Relaxed surfaces of Ce2Co15Ga2 (R-3m)

Miller indices refer to the conventional cell with roughly a = 8.4 Å, c = 12.3 Å. A slab's termination, or an adsorbate's site, needn't be the most stable one. Unless it was free, the lattice is the bulk crystal's, which may come from another functional.

A (0001) slab (6 Ce, 45 Co and 6 Ga atoms, net moment 60.5 μB), relaxed in RPBE with the first 19 atoms held:
57
Lattice="8.4713 0 0 -4.2356 7.3364 0 0 0 26.8946" pbc="T T F"
Ce 0 4.891 11.919
Co 2.436 0 12.169
Co 6.035 0 12.169
Co -1.218 2.11 12.169
Co 1.218 2.11 12.169
Co -3.018 5.227 12.169
Co 3.018 5.227 12.169
Ce 4.236 2.445 12.42
Ga 0 0 13.491
Co 4.236 0.006 14.015
Co 2.123 3.665 14.015
Co 6.349 3.665 14.015
Co 0 2.445 14.233
Co -2.118 6.114 14.233
Co 2.118 6.114 14.233
Co 2.123 1.226 14.451
Co 6.349 1.226 14.451
Co 4.236 4.885 14.451
Ga 0 4.891 14.976
Ce 0 0 7.812
Ce 0 4.891 8.109
Co 2.993 0.225 8.161
Co 5.478 0.225 8.161
Co 1.691 2.479 8.161
Co 6.78 2.479 8.161
Co 2.934 4.632 8.161
Co 5.537 4.632 8.161
Ga 4.236 2.445 8.795
Co 0 2.437 9.917
Co -2.125 6.118 9.917
Co 2.125 6.118 9.917
Co 2.162 1.248 10.11
Co 6.309 1.248 10.11
Co 4.236 4.84 10.11
Co -2.102 3.677 10.348
Co 2.102 3.677 10.348
Co 0 7.318 10.348
Ga 0 0 10.857
Ce 4.236 2.445 16.074
Co -1.234 2.798 16.27
Co 1.234 2.798 16.27
Co -2.429 4.868 16.27
Co 2.429 4.868 16.27
Co -1.195 7.006 16.27
Co 1.195 7.006 16.27
Ce 0 0 16.537
Co 2.195 1.267 18.072
Co 6.276 1.267 18.072
Co 4.236 4.802 18.072
Co 0 2.429 18.32
Co -2.132 6.122 18.32
Co 2.132 6.122 18.32
Co 4.236 0.019 18.352
Co 2.134 3.659 18.352
Co 6.337 3.659 18.352
Ga 0 4.891 18.937
Ga 4.236 2.445 19.179

A (0001) slab (6 Ce, 45 Co and 6 Ga atoms, net moment 60.6 μB), relaxed in RPBE with the first 30 atoms held:
57
Lattice="8.4713 0 0 -4.2356 7.3364 0 0 0 26.8946" pbc="T T F"
Ga 4.236 2.445 6.465
Ga 0 4.891 6.708
Co 4.236 0.019 7.293
Co 0 2.429 7.324
Co 2.134 3.659 7.293
Co 6.337 3.659 7.293
Co -2.132 6.122 7.324
Co 2.132 6.122 7.324
Co 2.195 1.267 7.573
Co 6.276 1.267 7.573
Co 4.236 4.802 7.573
Ce 0 0 9.108
Co -1.234 2.798 9.374
Co 1.234 2.798 9.374
Co -2.429 4.868 9.374
Co 2.429 4.868 9.374
Co -1.195 7.006 9.374
Co 1.195 7.006 9.374
Ce 4.236 2.445 9.571
Ga 0 4.891 10.669
Co 2.123 1.226 11.193
Co 6.349 1.226 11.193
Co 4.236 4.885 11.193
Co 0 2.445 11.411
Co -2.118 6.114 11.411
Co 2.118 6.114 11.411
Co 4.236 0.006 11.629
Co 2.123 3.665 11.629
Co 6.349 3.665 11.629
Ga 0 0 12.154
Ce 4.236 2.445 13.364
Co 2.436 0.005 13.458
Co 6.035 0.005 13.458
Co 1.222 2.108 13.458
Co 7.249 2.108 13.458
Co 3.021 5.224 13.458
Co 5.45 5.224 13.458
Ce 0 4.891 13.748
Ga 0 0 14.781
Co -2.098 3.679 15.307
Co 2.098 3.679 15.307
Co 0 7.314 15.307
Co 2.158 1.246 15.532
Co 6.314 1.246 15.532
Co 4.236 4.845 15.532
Co 0 2.434 15.712
Co -2.128 6.12 15.712
Co 2.128 6.12 15.712
Ga 4.236 2.445 16.927
Co 2.986 0.216 17.48
Co 5.485 0.216 17.48
Co 1.68 2.478 17.48
Co 6.792 2.478 17.48
Co 2.929 4.643 17.48
Co 5.542 4.643 17.48
Ce 0 4.891 17.548
Ce 0 0 17.827

A (0001) slab with H added as an adsorbate (6 Ce, 45 Co, 6 Ga and 1 H atoms, net moment 60.9 μB), relaxed in RPBE with the first 28 atoms held:
58
Lattice="8.4713 0 0 -4.2356 7.3364 0 0 0 26.8946" pbc="T T F"
Ce 0 0 6.562
Co 2.993 0.225 6.911
Co 5.478 0.225 6.911
Co 1.691 2.479 6.911
Co 6.78 2.479 6.911
Co 2.934 4.632 6.911
Co 5.537 4.632 6.911
Ce 0 4.891 6.859
Ga 4.236 2.445 7.545
Co 0 2.437 8.667
Co -2.125 6.118 8.667
Co 2.125 6.118 8.667
Co 2.162 1.248 8.86
Co 6.309 1.248 8.86
Co 4.236 4.84 8.86
Co -2.102 3.677 9.098
Co 2.102 3.677 9.098
Co 0 7.318 9.098
Ga 0 0 9.607
Ce 0 4.891 10.669
Co 2.436 0 10.919
Co 6.035 0 10.919
Co -1.218 2.11 10.919
Co 1.218 2.11 10.919
Co -3.018 5.227 10.919
Co 3.018 5.227 10.919
Ce 4.236 2.445 11.17
Ga 0 0 12.241
Co -2.108 3.67 12.749
Co 2.113 3.672 12.738
Co 0 7.323 12.745
Co 0 2.47 12.98
Co -2.098 6.096 12.978
Co 2.095 6.103 12.976
Co 2.123 1.223 13.163
Co 6.352 1.225 13.17
Co 4.237 4.885 13.168
Ga 0.003 4.888 13.974
Ce 4.244 2.44 14.801
Co -1.234 2.775 15.024
Co 1.256 2.785 15.005
Co -2.437 4.848 15.026
Co 2.454 4.869 15.002
Co -1.206 7.015 15.003
Co 1.2 7.024 15.022
Ce 8.465 0.007 15.282
Co 2.183 1.266 16.787
Co 4.258 4.784 16.794
Co 6.268 1.226 16.869
Co 4.211 0.011 17.087
Co 0.039 2.424 17.076
Co 2.143 3.672 17.082
Co -2.137 6.102 17.052
Co 2.13 6.11 17.058
Co 6.342 3.626 17.159
Ga 0.001 4.889 17.653
Ga 4.192 2.436 17.906
H 7.084 2.254 18.008

A (0001) slab (6 Ce, 45 Co and 6 Ga atoms, net moment 61.2 μB), relaxed in RPBE with the first 28 atoms held:
57
Lattice="8.4713 0 0 -4.2356 7.3364 0 0 0 26.8946" pbc="T T F"
Ce 0 0 6.562
Co 2.993 0.225 6.911
Co 5.478 0.225 6.911
Co 1.691 2.479 6.911
Co 6.78 2.479 6.911
Co 2.934 4.632 6.911
Co 5.537 4.632 6.911
Ce 0 4.891 6.859
Ga 4.236 2.445 7.545
Co 0 2.437 8.667
Co -2.125 6.118 8.667
Co 2.125 6.118 8.667
Co 2.162 1.248 8.86
Co 6.309 1.248 8.86
Co 4.236 4.84 8.86
Co -2.102 3.677 9.098
Co 2.102 3.677 9.098
Co 0 7.318 9.098
Ga 0 0 9.607
Ce 0 4.891 10.669
Co 2.436 0 10.919
Co 6.035 0 10.919
Co -1.218 2.11 10.919
Co 1.218 2.11 10.919
Co -3.018 5.227 10.919
Co 3.018 5.227 10.919
Ce 4.236 2.445 11.17
Ga 0 0 12.241
Co -2.109 3.674 12.748
Co 0 7.327 12.749
Co 2.109 3.674 12.751
Co 0 2.473 12.977
Co -2.095 6.101 12.977
Co 2.094 6.101 12.978
Co 2.12 1.225 13.165
Co 6.352 1.224 13.165
Co 4.235 4.89 13.165
Ga -0.001 4.891 13.982
Ce 4.234 2.447 14.814
Co -1.247 2.782 15.014
Co 1.244 2.783 15.017
Co -2.449 4.868 15.014
Co 2.447 4.867 15.017
Co -1.204 7.025 15.016
Co 1.202 7.024 15.016
Ce 8.471 0 15.27
Co 2.191 1.268 16.824
Co 6.274 1.27 16.822
Co 4.232 4.804 16.825
Co 4.233 0.017 17.103
Co -0.003 2.437 17.065
Co 2.129 3.662 17.104
Co 6.337 3.664 17.097
Co -2.131 6.121 17.067
Co 2.123 6.122 17.067
Ga -0.003 4.893 17.73
Ga 4.232 2.447 17.928

A (0001) slab with N added as an adsorbate (6 Ce, 45 Co, 6 Ga and 1 N atoms, net moment 61.5 μB), relaxed in RPBE with the first 30 atoms held:
58
Lattice="8.4713 0 0 -4.2356 7.3364 0 0 0 26.8946" pbc="T T F"
Ga 4.236 2.445 6.465
Ga 0 4.891 6.708
Co 4.236 0.019 7.293
Co 0 2.429 7.324
Co 2.134 3.659 7.293
Co 6.337 3.659 7.293
Co -2.132 6.122 7.324
Co 2.132 6.122 7.324
Co 2.195 1.267 7.573
Co 6.276 1.267 7.573
Co 4.236 4.802 7.573
Ce 0 0 9.108
Co -1.234 2.798 9.374
Co 1.234 2.798 9.374
Co -2.429 4.868 9.374
Co 2.429 4.868 9.374
Co -1.195 7.006 9.374
Co 1.195 7.006 9.374
Ce 4.236 2.445 9.571
Ga 0 4.891 10.669
Co 2.123 1.226 11.193
Co 6.349 1.226 11.193
Co 4.236 4.885 11.193
Co 0 2.445 11.411
Co -2.118 6.114 11.411
Co 2.118 6.114 11.411
Co 4.236 0.006 11.629
Co 2.123 3.665 11.629
Co 6.349 3.665 11.629
Ga 0 0 12.154
Ce 4.23 2.442 13.361
Co 2.433 0.001 13.456
Co 1.217 2.107 13.456
Co 7.253 2.103 13.453
Co 3.009 5.224 13.466
Co 5.447 5.23 13.453
Co 1.793 7.33 13.466
Ce 0.008 4.895 13.747
Ga 4.21 7.321 14.796
Co -2.074 3.693 15.283
Co 2.103 3.654 15.288
Co -0.019 7.33 15.288
Co 2.118 1.223 15.514
Co 6.291 1.256 15.502
Co 4.233 4.821 15.502
Co -0.012 2.419 15.735
Co -2.146 6.116 15.735
Co 2.132 6.122 15.768
Co 2.966 0.261 17.463
Co 5.39 0.352 17.5
Co 1.709 2.438 17.463
Co 6.732 2.49 17.451
Co 3 4.491 17.5
Co 5.523 4.585 17.451
Ce 0.061 4.926 17.543
N 2.128 6.12 17.823
Ga 4.223 2.438 17.949
Ce 4.15 7.287 17.88

A (0001) slab (6 Ce, 45 Co and 6 Ga atoms, net moment 61.1 μB), relaxed in RPBE with the first 30 atoms held:
57
Lattice="8.4713 0 0 -4.2356 7.3364 0 0 0 26.8946" pbc="T T F"
Ga 4.236 2.445 6.465
Ga 0 4.891 6.708
Co 4.236 0.019 7.293
Co 0 2.429 7.324
Co 2.134 3.659 7.293
Co 6.337 3.659 7.293
Co -2.132 6.122 7.324
Co 2.132 6.122 7.324
Co 2.195 1.267 7.573
Co 6.276 1.267 7.573
Co 4.236 4.802 7.573
Ce 0 0 9.108
Co -1.234 2.798 9.374
Co 1.234 2.798 9.374
Co -2.429 4.868 9.374
Co 2.429 4.868 9.374
Co -1.195 7.006 9.374
Co 1.195 7.006 9.374
Ce 4.236 2.445 9.571
Ga 0 4.891 10.669
Co 2.123 1.226 11.193
Co 6.349 1.226 11.193
Co 4.236 4.885 11.193
Co 0 2.445 11.411
Co -2.118 6.114 11.411
Co 2.118 6.114 11.411
Co 4.236 0.006 11.629
Co 2.123 3.665 11.629
Co 6.349 3.665 11.629
Ga 0 0 12.154
Ce 4.236 2.445 13.384
Co 2.44 0.002 13.462
Co 6.031 0.001 13.462
Co 1.221 2.112 13.462
Co 7.251 2.112 13.461
Co 3.016 5.223 13.462
Co 5.454 5.224 13.461
Ce -0.001 4.89 13.744
Ga 0 0 14.769
Co -2.087 3.686 15.304
Co 2.088 3.685 15.305
Co -0.001 7.302 15.305
Co 2.135 1.233 15.524
Co 6.335 1.234 15.52
Co 4.236 4.869 15.52
Co -0.001 2.43 15.742
Co -2.131 6.121 15.742
Co 2.129 6.12 15.743
Co 3.022 0.284 17.473
Co 5.455 0.289 17.471
Co 1.757 2.475 17.473
Co 6.714 2.469 17.473
Co 2.978 4.58 17.471
Co 5.495 4.58 17.473
Ce -0.002 4.89 17.514
Ce 0.001 0 17.814
Ga 4.235 2.445 18.091
